Relaxed structures from a DFT study of an O vacancy in amorphous In-Ga-Zn oxide (In:Ga:Zn = 3:1:2)

They can include metastable forms and reference structures, such as a clean host or a free molecule. Learned potentials proposed many of the starting structures, and made any amorphous part.

A periodic cell (Ga12In36O95Zn24, charge +2), relaxed in HSE06:
167
Lattice="12.9662 0 0 0 12.9662 0 0 0 12.9662" pbc="T T T"
Zn 4.506 6.964 0.072
O 6.767 8.521 0.123
Zn 3.559 12.334 0.257
In 10.557 2.202 0.415
Ga 8.695 12.138 0.381
O 8.739 3.141 0.463
In 12.159 5.393 0.588
Zn 7.241 1.993 0.74
O 1.011 4.458 0.832
O 5.922 5.779 0.928
O 12.457 12.156 0.869
O 2.001 0.092 1.132
Zn 8.652 4.904 1.143
In 11.142 9.391 1.093
O 9.488 8.247 1.198
O 5.008 11.169 1.172
Zn 4.847 4.262 1.511
In 0.885 10.728 1.452
O 7.555 0.108 1.555
O 9.716 11.111 1.554
O 12.014 7.312 1.692
O 1.597 8.652 1.67
In 3.575 9.68 1.832
O 10.604 4.823 1.869
O 4.477 7.893 1.881
O 6.129 2.9 1.998
In 6.713 7.577 1.954
O 10.348 1.428 2.444
Ga 1.727 4.248 2.526
O 8.217 6.105 2.6
O 3.412 4.981 2.675
In 10.186 6.906 2.747
In 5.814 12.29 2.698
In 11.356 12.377 2.662
O 12.124 10.277 2.76
Zn 0.616 7.406 2.858
O 7.09 9.498 2.946
O 4.311 0.738 3.049
O 2.365 10.942 3.036
Zn 10.257 3.367 3.11
In 2.208 0.567 3.16
Zn 8.682 0.726 3.257
O 1.525 2.595 3.322
O 0.606 5.482 3.364
In 8.933 10.202 3.515
In 3.983 6.691 3.718
In 5.518 2.217 3.837
O 12.953 0.147 3.862
O 6.048 6.966 3.925
O 6.933 0.617 4.133
O 8.593 3.415 4.178
In 7.198 5.156 4.184
O 10.093 8.603 4.152
O 9.74 12.111 4.156
Zn 12.91 2.106 4.366
O 10.808 6.002 4.531
O 5.318 11.209 4.496
O 0.666 8.283 4.645
O 3.835 8.713 4.63
Zn 11.892 9.36 4.558
Zn 2.049 9.663 4.558
O 11.527 3.431 4.661
O 5.514 4.046 4.676
Ga 12.398 5.09 4.708
In 6.027 9.114 4.697
O 2.434 0.302 5.279
O 7.819 10.394 5.528
O 3.506 6.219 5.714
In 6.866 12.242 5.75
In 3.693 11.678 5.801
In 9.565 3.818 5.909
O 11.797 10.745 5.92
In 0.31 12.419 5.874
O 8.137 5.652 5.976
O 1.704 10.851 6.147
O 0.314 5.641 6.206
In 10.131 6.949 6.204
O 0.278 1.737 6.258
In 4.218 4.399 6.367
Ga 0.615 7.444 6.365
In 10.123 11.9 6.38
O 4.33 2.305 6.571
O 6.214 8.109 6.555
O 8.488 0.156 6.71
O 11.856 8.043 6.731
In 2.276 1.799 6.834
In 4.041 7.981 6.82
O 5.228 12.592 6.941
O 10.485 5.077 7.211
Zn 7.938 9.45 7.245
O 4.033 10.11 7.241
Ga 7.076 6.553 7.258
O 2.245 3.818 7.511
O 8.851 7.768 7.52
O 1.901 8.152 7.499
O 11.801 12.861 7.462
Zn 11.827 1.867 7.616
O 9.892 2.478 7.562
O 5.67 5.237 7.556
Zn 0.476 4.691 7.899
In 11.589 9.657 7.964
O 9.673 10.505 7.955
Zn 2.006 10.185 8.065
Ga 8.674 1.189 8.211
In 5.308 1.36 8.188
O 1.916 0.518 8.45
O 7.178 2.204 8.619
Ga 10.39 4.176 8.803
In 5.055 11.009 8.814
O 12.143 3.466 8.876
O 4.349 7.617 8.882
O 6.939 10.035 8.879
O 0.166 10.607 9.031
O 0.524 6.217 9.141
O 7.179 6.692 9.144
In 0.217 12.666 9.321
Zn 2.662 3.5 9.368
Zn 9.139 7.321 9.436
In 5.238 5.651 9.546
In 2.38 7.118 9.476
O 5.797 12.762 9.482
O 8.926 0.042 9.626
O 3.045 11.154 9.639
O 4.005 2.102 9.677
O 11.44 8.475 9.765
O 10.464 5.86 9.858
In 8.711 10.733 9.933
O 11.719 1.008 10.108
O 9.199 3.486 10.113
O 3.236 5.251 10.069
Ga 12.079 6.789 10.147
Zn 2.982 0.238 10.233
In 6.302 8.389 10.208
Ga 7.482 2.897 10.327
O 8.465 8.708 10.688
Ga 10.343 0.038 10.812
O 6.17 4.116 10.776
O 1.964 8.684 10.79
O 10.575 11.177 10.841
In 12.54 2.789 10.941
O 1.512 3.274 10.893
Zn 12.123 9.968 10.851
O 5.034 9.931 11.042
Ga 3.152 10.053 11.13
O 1.222 12.888 11.212
O 5.473 6.836 11.311
Zn 6.332 12.834 11.279
Zn 9.706 4.843 11.452
In 4.784 2.406 11.592
O 6.836 1.747 11.705
O 4.363 0.326 11.823
O 12.677 6.617 11.899
O 7.581 11.468 11.995
In 2.315 4.702 12.141
Zn 6.681 5.519 12.12
O 11.274 3.983 12.156
O 8.546 5.972 12.413
O 9.743 0.457 12.5
Zn 8.55 7.989 12.499
O 2.675 6.642 12.634
In 1.137 8.002 12.642
O 12.675 9.605 12.679
Zn 6.135 10.258 12.741
O 12.512 1.828 12.847
Ga 0.586 0.354 12.885
O 3.897 3.617 12.898
O 2.7 10.487 12.904

A periodic cell (Ga12In36O95Zn24), relaxed in r2SCAN:
167
Lattice="12.9662 0 0 0 12.9662 0 0 0 12.9662" pbc="T T T"
Ga 0.695 0.466 0.076
Zn 4.524 6.993 0.065
O 7.008 8.667 0.08
O 8.667 3.21 0.213
Ga 8.76 12.222 0.306
In 10.559 2.343 0.435
In 12.129 5.366 0.597
Zn 7.276 1.997 0.709
Zn 3.957 0.084 0.918
O 1.013 4.46 0.86
O 5.973 5.871 0.943
In 10.712 9.252 1.006
Zn 8.771 4.844 1.137
O 4.937 11.21 1.067
O 12.651 12.24 1.066
O 2.138 0.546 1.189
O 7.54 0.135 1.467
Zn 4.867 4.365 1.532
In 0.638 10.464 1.502
O 9.718 11.217 1.508
O 10.683 4.299 1.732
In 3.497 9.73 1.686
O 11.684 7.178 1.758
O 4.553 8.003 1.813
O 1.512 8.477 1.782
O 6.097 2.912 1.905
In 6.875 7.673 1.891
O 8.994 8.498 2.144
O 10.262 1.319 2.403
Ga 1.697 4.209 2.568
O 3.373 5.035 2.643
O 8.264 5.92 2.599
In 11.322 12.345 2.705
Zn 0.426 7.295 2.846
O 11.85 10.135 2.767
In 5.968 11.949 2.75
O 4.356 0.523 2.857
O 6.866 9.977 2.944
O 2.231 10.943 2.915
In 10.051 6.941 3.059
In 2.058 0.481 3.233
Zn 8.628 0.609 3.209
Zn 10.179 3.17 3.197
O 0.471 5.398 3.339
O 1.496 2.6 3.456
In 4.019 6.763 3.62
In 8.91 10.094 3.575
In 5.521 2.076 3.689
O 6.147 7.077 3.836
O 12.907 0.127 4.045
O 6.901 0.485 4.111
In 7.141 5.082 4.147
O 8.504 3.32 4.216
O 9.674 12.026 4.152
Zn 2.01 9.565 4.38
Zn 12.891 2.046 4.591
O 5.463 3.924 4.582
O 10.735 5.821 4.631
O 0.571 8.213 4.636
O 10.059 8.523 4.618
O 3.804 8.698 4.621
Zn 11.871 9.368 4.625
O 11.42 3.31 4.7
Ga 12.357 4.926 4.738
In 5.974 9.155 4.702
O 5.178 11.211 4.685
O 2.456 0.366 5.266
O 7.754 10.374 5.545
O 3.631 6.178 5.618
In 6.749 12.22 5.838
In 9.53 3.881 5.91
O 8.087 5.647 5.929
O 1.688 10.717 5.925
In 3.569 11.687 5.939
O 11.752 10.672 6.032
In 0.292 12.284 6.114
O 0.32 5.559 6.17
In 4.28 4.357 6.348
In 10.176 7.02 6.26
Ga 0.566 7.357 6.348
In 10.031 11.907 6.298
O 0.32 2.52 6.449
O 4.365 2.243 6.624
O 6.184 8.106 6.556
O 8.357 0.164 6.743
In 2.257 1.887 6.776
In 4.04 7.92 6.799
O 11.546 0.204 6.934
O 11.907 7.973 6.957
O 5.141 12.529 7.13
O 10.46 5.135 7.243
Ga 7.096 6.552 7.254
Zn 7.92 9.459 7.255
O 1.933 7.98 7.42
O 3.825 10.072 7.418
O 8.788 7.765 7.537
O 9.836 2.575 7.599
O 2.434 3.907 7.579
O 5.715 5.205 7.562
Zn 11.848 1.907 7.673
O 1.532 0.196 7.803
Zn 0.502 4.514 7.796
Zn 1.867 9.954 7.833
O 9.602 10.544 7.939
In 11.531 9.688 8.077
Ga 8.662 1.257 8.176
In 5.272 1.363 8.303
O 0.287 10.688 8.638
O 7.145 2.226 8.675
Ga 10.388 4.212 8.813
O 6.837 10.139 8.805
O 12.117 3.471 8.933
O 4.383 7.572 8.873
In 4.923 11.059 8.9
O 0.545 6.099 9.114
O 7.195 6.674 9.159
Zn 2.68 3.52 9.428
In 2.391 7.04 9.448
Zn 9.168 7.338 9.431
O 8.984 0.142 9.605
In 5.292 5.658 9.571
In 0.7 12.465 9.574
O 5.584 12.806 9.718
O 3.937 2.049 9.826
O 11.421 8.433 9.821
O 10.473 5.896 9.866
In 8.593 10.891 9.866
O 2.95 11.458 9.879
O 11.961 0.831 9.98
O 9.248 3.54 10.15
O 3.311 5.233 10.143
Ga 12.139 6.735 10.142
In 6.29 8.431 10.133
Ga 7.565 2.937 10.362
O 8.429 8.809 10.524
O 1.943 8.72 10.573
Ga 10.475 0.051 10.734
O 10.531 11.175 10.706
Zn 3.342 0.246 10.764
O 6.274 4.203 10.844
In 12.561 2.72 10.907
O 1.514 3.312 10.915
O 4.97 9.951 10.999
Ga 3.078 10.074 11.124
O 5.544 6.903 11.344
O 1.448 0.152 11.381
Zn 11.261 9.544 11.37
Zn 6.385 12.91 11.418
Zn 9.726 4.924 11.477
O 6.912 1.796 11.674
In 4.907 2.625 11.652
O 12.765 6.607 11.906
O 7.613 11.502 11.937
O 11.326 4.029 12.058
O 4.609 0.575 12.208
In 2.264 4.779 12.162
Zn 6.84 5.69 12.158
O 9.835 0.52 12.411
Zn 8.8 8.241 12.375
O 8.7 6.164 12.501
O 2.714 6.738 12.553
In 1.198 8.126 12.55
Zn 6.115 10.3 12.694
O 12.473 1.807 12.813
O 12.594 9.532 12.803
O 3.895 3.763 12.934
O 2.458 10.135 12.861

A periodic cell (Ga12In36O95Zn24), relaxed in HSE06:
167
Lattice="12.9662 0 0 0 12.9662 0 0 0 12.9662" pbc="T T T"
Ga 0.706 0.453 0.075
Zn 4.516 6.998 0.063
O 7.01 8.659 0.106
O 8.693 3.188 0.236
Ga 8.764 12.222 0.3
In 10.576 2.326 0.442
In 12.122 5.359 0.593
Zn 7.286 1.994 0.696
Zn 3.958 0.076 0.922
O 1.012 4.489 0.872
O 5.963 5.876 0.937
In 10.683 9.256 1.007
Zn 8.803 4.841 1.134
O 4.939 11.199 1.083
O 12.676 12.228 1.08
O 2.14 0.538 1.203
O 7.543 0.129 1.462
Zn 4.855 4.365 1.515
In 0.628 10.438 1.511
O 9.724 11.235 1.509
O 10.706 4.262 1.722
In 3.488 9.719 1.67
O 11.66 7.145 1.776
O 4.543 8.005 1.827
O 1.499 8.46 1.768
O 6.085 2.907 1.879
In 6.873 7.654 1.893
O 8.977 8.506 2.192
O 10.28 1.297 2.41
Ga 1.698 4.231 2.576
O 8.273 5.911 2.603
O 3.38 5.038 2.658
In 11.336 12.328 2.7
Zn 0.406 7.3 2.847
O 11.841 10.129 2.763
In 5.952 11.94 2.763
O 4.372 0.531 2.861
O 2.232 10.902 2.898
O 6.864 9.998 2.975
In 10.037 6.956 3.079
In 2.064 0.518 3.237
Zn 8.643 0.541 3.184
Zn 10.183 3.15 3.2
O 1.491 2.611 3.435
O 0.486 5.408 3.371
In 4.035 6.758 3.627
In 8.899 10.083 3.606
In 5.562 2.07 3.658
O 6.153 7.074 3.826
O 12.918 0.127 4.043
O 6.908 0.468 4.105
In 7.146 5.079 4.148
O 8.515 3.34 4.219
O 9.691 11.991 4.162
Zn 2.022 9.569 4.39
Zn 12.887 2.057 4.568
O 5.493 3.889 4.591
O 10.729 5.843 4.644
O 0.566 8.227 4.641
O 10.06 8.529 4.64
O 3.81 8.679 4.636
Zn 11.865 9.383 4.635
O 11.417 3.329 4.704
Ga 12.348 4.943 4.746
In 5.962 9.16 4.705
O 5.172 11.215 4.696
O 2.479 0.387 5.258
O 3.664 6.162 5.618
O 7.734 10.368 5.555
In 6.757 12.217 5.833
In 9.517 3.896 5.91
O 8.059 5.631 5.931
O 1.708 10.752 5.92
In 3.581 11.714 5.945
O 11.77 10.685 6.046
In 0.296 12.296 6.108
O 0.291 5.58 6.186
In 10.189 7.031 6.275
Ga 0.558 7.374 6.348
In 10.051 11.906 6.308
O 0.327 2.507 6.422
In 4.295 4.347 6.352
O 6.167 8.098 6.541
O 8.37 0.141 6.738
O 4.343 2.255 6.663
In 2.249 1.893 6.778
In 4.035 7.916 6.793
O 11.552 0.208 6.923
O 11.904 7.994 6.963
O 5.164 12.54 7.126
O 10.429 5.141 7.244
Ga 7.075 6.55 7.243
Zn 7.928 9.457 7.26
O 1.933 7.993 7.407
O 3.837 10.089 7.41
O 8.777 7.752 7.524
Zn 11.839 1.932 7.626
O 9.82 2.577 7.579
O 2.419 3.9 7.585
O 5.704 5.199 7.576
O 1.527 0.206 7.801
Zn 0.508 4.541 7.813
Zn 1.876 9.973 7.82
O 9.622 10.535 7.938
In 11.55 9.698 8.095
Ga 8.663 1.249 8.162
In 5.258 1.361 8.31
O 0.295 10.702 8.647
O 7.136 2.195 8.668
Ga 10.388 4.219 8.81
O 6.844 10.153 8.808
O 12.104 3.466 8.928
O 4.368 7.573 8.856
In 4.927 11.053 8.896
O 0.54 6.124 9.122
O 7.17 6.691 9.142
Zn 2.694 3.533 9.439
In 2.386 7.045 9.437
Zn 9.144 7.327 9.422
O 8.994 0.132 9.587
In 5.278 5.675 9.571
In 0.71 12.477 9.572
O 5.518 12.807 9.73
O 3.944 2.064 9.834
O 11.437 8.447 9.827
O 10.473 5.904 9.863
In 8.607 10.874 9.863
O 2.959 11.435 9.879
O 11.973 0.818 10.004
O 9.218 3.563 10.12
O 3.307 5.255 10.137
In 6.289 8.435 10.122
Ga 12.134 6.748 10.153
Ga 7.542 2.953 10.332
O 8.41 8.802 10.516
O 1.954 8.698 10.581
Ga 10.473 0.043 10.727
O 10.519 11.172 10.707
Zn 3.37 0.224 10.765
O 6.257 4.211 10.825
In 12.559 2.712 10.905
O 1.485 3.358 10.904
O 4.98 9.94 10.989
Ga 3.088 10.052 11.115
O 5.543 6.919 11.333
O 1.463 0.143 11.378
Zn 11.258 9.543 11.39
Zn 6.391 12.928 11.4
Zn 9.732 4.908 11.466
In 4.904 2.627 11.649
O 6.904 1.819 11.655
O 12.749 6.61 11.916
O 7.607 11.513 11.935
O 11.329 4.014 12.053
O 4.617 0.591 12.221
In 2.255 4.783 12.168
Zn 6.829 5.701 12.152
O 9.837 0.517 12.402
Zn 8.8 8.242 12.375
O 8.694 6.137 12.494
In 1.194 8.121 12.55
O 2.704 6.73 12.56
Zn 6.126 10.294 12.699
O 12.479 1.791 12.805
O 12.605 9.525 12.817
O 2.479 10.109 12.85
O 3.889 3.769 12.91

A periodic cell (Ga12In36O95Zn24), relaxed in r2SCAN:
167
Lattice="12.9662 0 0 0 12.9662 0 0 0 12.9662" pbc="T T T"
Ga 0.736 0.459 0.078
Zn 4.507 6.992 0.074
O 7.011 8.658 0.091
Ga 8.763 12.158 0.309
In 10.559 2.191 0.404
O 8.732 3.13 0.44
In 12.127 5.402 0.624
Zn 7.263 1.957 0.744
Zn 3.987 0.092 0.937
O 0.988 4.446 0.867
O 5.952 5.862 0.931
In 10.771 9.223 1.042
Zn 8.704 4.873 1.132
O 4.96 11.206 1.073
O 12.674 12.256 1.08
O 2.167 0.562 1.199
O 7.573 0.097 1.478
Zn 4.847 4.364 1.533
In 0.663 10.477 1.496
O 9.744 11.182 1.511
In 3.509 9.739 1.691
O 11.762 7.278 1.753
O 4.557 8.006 1.816
O 1.548 8.5 1.79
O 6.035 2.872 1.88
O 10.597 4.726 1.912
In 6.87 7.666 1.907
O 9.046 8.438 2.111
O 10.309 1.344 2.417
Ga 1.692 4.21 2.573
O 3.362 5.042 2.646
O 8.174 5.946 2.607
In 11.349 12.33 2.73
O 11.892 10.155 2.785
In 5.999 11.93 2.755
O 4.37 0.495 2.877
Zn 0.464 7.322 2.866
O 6.893 9.944 2.944
O 2.247 10.965 2.921
In 10.089 6.805 2.976
Zn 10.174 3.252 3.103
In 2.066 0.475 3.243
Zn 8.66 0.615 3.219
O 0.478 5.418 3.339
O 1.496 2.601 3.462
In 4.001 6.773 3.624
In 8.94 10.045 3.558
In 5.518 2.062 3.695
O 6.115 7.084 3.861
O 12.921 0.125 4.066
O 6.921 0.485 4.106
O 9.682 12.013 4.138
O 8.521 3.342 4.186
In 7.119 5.086 4.17
Zn 2.014 9.584 4.383
Zn 12.879 2.047 4.585
O 11.422 3.322 4.635
O 5.452 3.909 4.585
O 10.077 8.496 4.583
O 3.801 8.707 4.63
Zn 11.872 9.351 4.631
Ga 12.365 4.935 4.735
O 10.74 5.826 4.662
O 0.588 8.222 4.654
In 5.984 9.146 4.71
O 5.198 11.203 4.686
O 2.482 0.382 5.271
O 7.771 10.368 5.541
O 3.62 6.179 5.624
In 6.765 12.214 5.834
In 9.561 3.896 5.878
O 8.08 5.639 5.939
O 1.699 10.736 5.927
In 3.585 11.697 5.933
O 11.755 10.666 6.035
In 0.284 12.279 6.136
O 0.325 5.559 6.172
In 10.167 7.041 6.248
In 10.03 11.889 6.286
In 4.269 4.357 6.35
Ga 0.563 7.358 6.361
O 0.297 2.534 6.45
O 4.355 2.247 6.636
O 6.188 8.106 6.572
O 8.37 0.165 6.729
In 2.241 1.898 6.77
In 4.04 7.923 6.797
O 11.53 0.2 6.942
O 11.905 7.979 6.966
O 5.161 12.53 7.134
O 10.452 5.143 7.25
Ga 7.096 6.544 7.264
Zn 7.914 9.449 7.251
O 1.932 7.987 7.427
O 3.833 10.079 7.412
O 8.783 7.756 7.548
O 9.831 2.586 7.595
O 2.422 3.906 7.588
O 5.706 5.201 7.565
Zn 11.844 1.9 7.685
O 1.52 0.215 7.807
Zn 0.488 4.51 7.797
Zn 1.873 9.962 7.824
O 9.597 10.53 7.929
In 11.533 9.693 8.097
Ga 8.67 1.253 8.163
In 5.261 1.368 8.307
O 0.295 10.701 8.625
O 7.146 2.21 8.674
Ga 10.369 4.205 8.808
O 6.834 10.14 8.803
O 4.38 7.577 8.871
In 4.925 11.06 8.9
O 12.099 3.469 8.952
O 0.538 6.101 9.105
O 7.189 6.661 9.17
Zn 2.677 3.519 9.438
In 2.383 7.045 9.442
Zn 9.168 7.329 9.44
O 8.986 0.129 9.591
In 5.273 5.659 9.569
In 0.732 12.463 9.587
O 5.543 12.816 9.744
O 3.949 2.069 9.845
O 11.41 8.423 9.826
O 10.473 5.88 9.885
In 8.594 10.871 9.854
O 2.948 11.453 9.874
O 11.977 0.823 9.991
O 3.295 5.242 10.148
Ga 12.138 6.732 10.136
In 6.283 8.427 10.126
O 9.253 3.53 10.179
Ga 7.557 2.944 10.342
O 8.419 8.798 10.531
O 1.944 8.714 10.586
Ga 10.49 0.007 10.694
O 10.549 11.137 10.656
Zn 3.391 0.237 10.769
O 6.269 4.205 10.839
In 12.54 2.73 10.923
O 1.488 3.329 10.912
O 4.969 9.951 10.996
Ga 3.077 10.074 11.126
O 5.515 6.912 11.341
O 1.49 0.156 11.387
Zn 11.195 9.496 11.403
Zn 6.418 12.929 11.414
Zn 9.752 4.925 11.495
O 6.949 1.819 11.695
In 4.92 2.633 11.676
O 12.762 6.59 11.902
O 7.611 11.487 11.928
Zn 6.814 5.71 12.144
O 4.645 0.583 12.229
O 11.285 3.98 12.171
In 2.241 4.782 12.167
O 9.84 0.44 12.383
Zn 8.803 8.248 12.395
O 8.677 6.142 12.491
O 2.693 6.733 12.582
In 1.189 8.129 12.557
Zn 6.111 10.285 12.687
O 12.494 1.785 12.811
O 12.605 9.549 12.795
O 3.874 3.768 12.931
O 2.468 10.154 12.865

A periodic cell (Ga12In36O95Zn24), relaxed in HSE06:
167
Lattice="12.9662 0 0 0 12.9662 0 0 0 12.9662" pbc="T T T"
Ga 0.747 0.444 0.079
Zn 4.496 6.998 0.071
O 7.018 8.65 0.117
Ga 8.768 12.147 0.309
In 10.58 2.148 0.413
O 8.775 3.087 0.536
In 12.115 5.405 0.624
Zn 7.273 1.948 0.741
Zn 3.993 0.083 0.939
O 0.983 4.483 0.878
O 5.939 5.867 0.922
In 10.746 9.205 1.045
Zn 8.733 4.875 1.122
O 4.962 11.193 1.087
O 12.697 12.245 1.093
O 2.172 0.548 1.21
O 7.577 0.084 1.478
Zn 4.833 4.365 1.514
In 0.653 10.452 1.503
O 9.75 11.19 1.518
In 3.499 9.729 1.675
O 6.015 2.863 1.85
O 11.74 7.271 1.771
O 4.546 8.009 1.826
O 1.538 8.485 1.772
O 10.609 4.74 1.924
In 6.871 7.646 1.91
O 9.032 8.435 2.17
O 10.338 1.317 2.429
Ga 1.689 4.234 2.579
O 8.168 5.933 2.607
O 3.366 5.049 2.657
In 11.366 12.306 2.729
O 11.89 10.149 2.784
In 5.987 11.919 2.767
O 4.389 0.499 2.878
Zn 0.446 7.333 2.869
O 2.248 10.927 2.904
In 10.076 6.8 2.989
O 6.893 9.963 2.974
Zn 10.161 3.242 3.095
In 2.073 0.506 3.244
Zn 8.68 0.546 3.197
O 1.487 2.609 3.432
O 0.489 5.429 3.369
In 4.016 6.77 3.63
In 8.932 10.029 3.589
In 5.559 2.054 3.663
O 6.118 7.084 3.85
O 12.934 0.122 4.064
O 6.93 0.469 4.101
O 8.523 3.361 4.19
In 7.117 5.081 4.169
O 9.701 11.975 4.151
Zn 2.026 9.59 4.394
Zn 12.869 2.057 4.551
O 11.414 3.34 4.631
O 5.475 3.874 4.592
O 10.082 8.508 4.614
O 3.806 8.689 4.645
Zn 11.868 9.367 4.641
Ga 12.352 4.948 4.742
O 10.731 5.846 4.675
O 0.586 8.237 4.661
In 5.972 9.149 4.711
O 5.193 11.206 4.696
O 2.509 0.404 5.26
O 3.65 6.164 5.623
O 7.749 10.361 5.551
In 6.772 12.21 5.829
In 9.546 3.914 5.873
O 8.047 5.62 5.939
O 1.718 10.772 5.924
In 3.598 11.722 5.939
O 11.775 10.679 6.052
In 0.287 12.293 6.13
O 0.294 5.578 6.188
In 10.184 7.057 6.262
In 10.049 11.887 6.299
O 0.303 2.517 6.411
In 4.28 4.348 6.353
Ga 0.557 7.373 6.362
O 6.171 8.097 6.556
O 8.381 0.142 6.726
O 4.332 2.261 6.678
In 2.231 1.903 6.769
In 4.034 7.921 6.791
O 11.536 0.202 6.938
O 11.906 7.997 6.978
O 5.18 12.545 7.128
O 10.42 5.15 7.248
Ga 7.074 6.539 7.25
Zn 7.92 9.444 7.251
O 1.934 7.998 7.417
O 3.844 10.097 7.408
O 8.771 7.741 7.532
Zn 11.835 1.93 7.628
O 9.816 2.59 7.574
O 2.402 3.894 7.596
O 5.691 5.195 7.577
O 1.512 0.224 7.803
Zn 0.497 4.542 7.82
Zn 1.881 9.98 7.813
O 9.617 10.521 7.928
Ga 8.671 1.246 8.148
In 11.553 9.703 8.114
In 5.253 1.368 8.314
O 0.304 10.711 8.643
O 7.141 2.188 8.666
Ga 10.367 4.208 8.799
O 6.838 10.152 8.801
O 12.088 3.463 8.947
O 4.368 7.579 8.855
In 4.931 11.063 8.895
O 0.538 6.128 9.119
O 7.165 6.674 9.151
In 2.383 7.053 9.437
Zn 9.14 7.316 9.428
Zn 2.691 3.527 9.45
O 8.994 0.122 9.573
In 5.261 5.673 9.567
In 0.736 12.477 9.583
O 5.518 12.818 9.744
O 11.426 8.44 9.833
In 8.602 10.854 9.846
O 3.958 2.077 9.856
O 10.475 5.889 9.876
O 2.966 11.443 9.878
O 11.986 0.811 10.023
O 3.292 5.26 10.137
Ga 12.132 6.75 10.146
In 6.274 8.43 10.104
O 9.229 3.551 10.151
Ga 7.538 2.962 10.313
O 8.394 8.79 10.516
O 1.957 8.7 10.591
O 10.532 11.132 10.656
Ga 10.485 12.963 10.687
Zn 3.408 0.226 10.777
O 6.252 4.211 10.82
In 12.535 2.723 10.924
O 1.456 3.373 10.9
O 4.979 9.942 10.986
Ga 3.088 10.06 11.118
O 5.512 6.931 11.327
O 1.498 0.147 11.383
Zn 11.191 9.496 11.422
Zn 6.431 12.95 11.398
Zn 9.77 4.917 11.477
O 6.953 1.847 11.686
In 4.923 2.635 11.675
O 12.738 6.598 11.914
O 7.607 11.495 11.928
Zn 6.802 5.729 12.135
O 4.658 0.598 12.237
O 11.282 3.958 12.178
In 2.231 4.784 12.172
O 9.84 0.429 12.376
Zn 8.806 8.262 12.387
O 8.671 6.107 12.478
O 2.682 6.727 12.573
In 1.186 8.128 12.553
Zn 6.122 10.276 12.69
O 12.507 1.772 12.809
O 12.615 9.542 12.807
O 3.865 3.771 12.905
O 2.487 10.135 12.853
